Relaxed surfaces of Sc4SbTe4 (C2/m)

Miller indices refer to the conventional cell with roughly a = 13.8 Å, b = 4.1 Å, c = 10.2 Å, beta = 120.1°. A slab's termination, or an adsorbate's site, needn't be the most stable one. Unless it was free, the lattice is the bulk crystal's, which may come from another functional.

A (31-2) slab (4 Sb, 16 Sc and 16 Te atoms), relaxed in r2SCAN+rVV10:
36
Lattice="9.1849 0 0 -0.041 9.2305 0 0 0 23.7463" pbc="T T F"
Te 3.618 7.504 7.048
Sb 9.105 9.215 7.328
Te 5.506 1.802 7.365
Te 1.797 3.69 7.407
Te 7.419 5.548 7.354
Sc 2.715 0.893 7.667
Sc 8.264 2.737 7.727
Sc 0.975 6.531 7.675
Sc 6.351 8.267 7.68
Sc 9.173 0.016 10.318
Sc 5.48 1.878 10.308
Sc 7.332 5.493 10.332
Sc 1.859 3.643 10.414
Te 4.571 4.624 10.38
Te 2.766 0.878 10.48
Sb 8.254 2.751 10.515
Te 0.953 6.465 10.478
Te 6.346 8.273 10.482
Sb 7.349 5.497 13.231
Te 5.465 1.783 13.268
Sc 4.559 4.606 13.332
Te 3.651 7.37 13.267
Te 0.031 9.206 13.265
Sc 8.271 2.756 13.414
Te 1.847 3.625 13.367
Sc 0.938 6.371 13.438
Sc 6.429 8.232 13.428
Sc 7.339 5.511 16.019
Sc 5.442 1.718 16.071
Sc 3.703 7.355 16.08
Sc 0.026 9.212 16.066
Te 4.621 4.559 16.339
Te 8.184 2.7 16.392
Te 0.911 6.446 16.381
Sb 6.457 8.264 16.419
Te 2.799 0.744 16.698

A (101) slab (4 Sb, 16 Sc and 16 Te atoms), relaxed in r2SCAN+rVV10:
36
Lattice="4.1164 0 0 0 20.7325 0 0 0 23.6715" pbc="T T F"
Te 0 12.308 7.007
Te 0 4.225 7.319
Sb 0 8.297 7.319
Te 0 16.314 7.323
Te 0 0.162 7.419
Sc 2.058 6.336 7.722
Sc 2.058 10.302 7.667
Sc 2.058 14.357 7.658
Sc 2.058 2.082 7.756
Sc 0 16.527 10.184
Sc 0 0.053 10.321
Sc 0 4.158 10.344
Sc 0 8.358 10.328
Te 2.058 18.661 10.328
Te 2.058 10.425 10.438
Te 2.058 14.449 10.424
Te 2.058 6.248 10.54
Sb 2.058 2.114 10.554
Te 0 12.428 13.131
Sb 0 16.562 13.117
Te 0 4.227 13.248
Te 0 8.251 13.234
Te 0 0.015 13.343
Sc 2.058 10.317 13.343
Sc 2.058 14.518 13.327
Sc 2.058 18.623 13.351
Sc 2.058 2.149 13.487
Sc 0 12.34 15.949
Sc 0 16.593 15.916
Sc 0 4.319 16.014
Sc 0 8.374 16.004
Te 2.058 2.362 16.349
Te 2.058 18.514 16.252
Sb 2.058 10.379 16.352
Te 2.058 14.451 16.353
Te 2.058 6.368 16.665

A (201) slab (3 Sb, 12 Sc and 12 Te atoms), relaxed in r2SCAN+rVV10:
27
Lattice="4.1164 0 0 2.0582 14.8024 0 0 0 26.2914" pbc="T T F"
Te 2.058 11.584 7.455
Te 2.058 7.593 7.859
Sc 4.116 9.728 8.139
Sb 2.058 3.696 8.917
Sc 4.116 5.734 8.87
Sc 4.116 1.831 9.671
Te 4.116 14.496 9.703
Sc 2.058 12.381 10.241
Te 4.116 10.384 10.828
Te 4.116 6.401 11.565
Sc 2.058 4.347 11.858
Te 4.116 2.304 12.448
Sc 2.058 0.184 12.652
Sb 2.058 13.022 13.146
Sc 4.116 11.057 13.639
Te 2.058 8.937 13.844
Sc 4.116 6.894 14.433
Te 2.058 4.84 14.727
Te 2.058 0.856 15.464
Sc 2.058 13.663 16.051
Sc 2.058 9.41 16.62
Te 4.116 11.547 16.589
Sc 2.058 5.507 17.421
Sb 4.116 7.544 17.374
Sc 2.058 1.513 18.153
Te 4.116 3.648 18.432
Te 2.058 14.459 18.836
